Relaxed structures: P-3m1 MgBr2(0001) on R-3m SmSI(0001)

4 cells of MgBr2(0001) on 3 of SmSI(0001), with [2-1-10] along [10-10]; the film is strained by +3.2% and +3.2% in the plane and −2.2% along its normal. The learned potential PET-MAD placed the film on the substrate, for up to three pairs of terminations. DFT then relaxed up to 6 Å on each side of the interface, with the rest of the substrate held and the rest of the film rigid, and the same atoms of each slab alone.

The interface (24 Br, 12 I, 12 Mg, 12 S and 12 Sm atoms), relaxed in r2SCAN+rVV10:
72
Lattice="0 7.8925 0 -6.8351 -3.9462 0 0 0 50.4" pbc="T T F"
I -4.557 0.001 6.694
I 0 0.001 6.694
I -2.279 3.947 6.694
Sm -2.28 -1.315 8.637
Sm -4.558 2.631 8.637
Sm -0.001 2.631 8.637
S -4.556 -2.63 9.355
S -6.834 1.316 9.355
S -2.277 1.316 9.355
S -2.278 -1.315 11.364
S -4.557 2.631 11.364
S 0 2.631 11.364
Sm -4.557 -2.631 12.126
Sm -2.278 1.315 12.126
Sm 0 5.262 12.126
I -4.557 0 14.128
I 0 0 14.128
I -2.278 3.946 14.128
I -2.278 -1.315 17.444
I -4.557 2.631 17.444
I 0 2.631 17.444
Sm -4.557 -2.631 19.447
Sm -2.278 1.315 19.447
Sm 0 5.262 19.447
S -4.557 0 20.208
S 0 0 20.208
S -2.278 3.946 20.208
S -2.271 1.317 22.266
S -4.554 5.255 22.267
S -0.002 5.263 22.268
Sm -4.554 -0.001 23.017
Sm -6.832 3.945 23.026
Sm -2.276 3.944 23.026
I -6.811 -1.308 25.017
I -2.301 -1.301 25.003
I -4.55 2.604 25.015
Br -4.756 0.076 28.545
Br -1.368 2.039 28.568
Br -4.76 4.048 28.573
Br -1.319 5.976 28.592
Mg -5.903 -1.892 30.015
Mg -2.482 0.073 30.022
Mg -5.89 2.051 30.025
Mg -2.483 4.019 30.034
Br -3.617 -1.889 31.478
Br -0.202 0.081 31.48
Br -3.629 2.049 31.484
Br -0.194 4.012 31.479
Br -4.759 0.073 34.703
Br -1.341 2.046 34.703
Br -4.759 4.019 34.703
Br -1.341 5.992 34.703
Mg -5.898 -1.9 36.157
Mg -2.48 0.073 36.157
Mg -5.898 2.046 36.157
Mg -2.48 4.019 36.157
Br -3.62 -1.9 37.609
Br -0.202 0.073 37.609
Br -3.62 2.046 37.609
Br -0.202 4.019 37.609
Br -4.763 0.068 40.855
Br -1.346 2.041 40.855
Br -4.763 4.015 40.855
Br -1.346 5.988 40.855
Mg -5.905 -1.905 42.307
Mg -2.488 0.068 42.307
Mg -5.905 2.041 42.307
Mg -2.488 4.014 42.307
Br -3.624 -1.904 43.769
Br -0.206 0.069 43.769
Br -3.624 2.042 43.769
Br -0.206 4.015 43.769

The strained slab of P-3m1 MgBr2(0001) alone (24 Br and 12 Mg atoms), relaxed in r2SCAN+rVV10:
36
Lattice="0 7.8925 0 -6.8351 -3.9462 0 0 0 28.8" pbc="T T F"
Br -4.76 0.07 6.795
Br -1.342 2.043 6.795
Br -4.76 4.017 6.795
Br -1.342 5.99 6.795
Mg -5.899 -1.9 8.257
Mg -2.482 0.073 8.257
Mg -5.899 2.046 8.257
Mg -2.482 4.019 8.257
Br -3.62 -1.902 9.709
Br -0.203 0.071 9.709
Br -3.62 2.044 9.709
Br -0.203 4.017 9.709
Br -4.759 0.069 12.939
Br -1.341 2.042 12.939
Br -4.759 4.016 12.939
Br -1.341 5.989 12.939
Mg -5.898 -1.903 14.393
Mg -2.48 0.07 14.393
Mg -5.898 2.043 14.393
Mg -2.48 4.016 14.393
Br -3.62 -1.904 15.845
Br -0.202 0.069 15.845
Br -3.62 2.043 15.845
Br -0.202 4.016 15.845
Br -4.763 0.065 19.091
Br -1.346 2.038 19.091
Br -4.763 4.011 19.091
Br -1.346 5.984 19.091
Mg -5.905 -1.908 20.543
Mg -2.488 0.065 20.543
Mg -5.905 2.038 20.543
Mg -2.488 4.011 20.543
Br -3.624 -1.908 22.005
Br -0.206 0.065 22.005
Br -3.624 2.038 22.005
Br -0.206 4.012 22.005
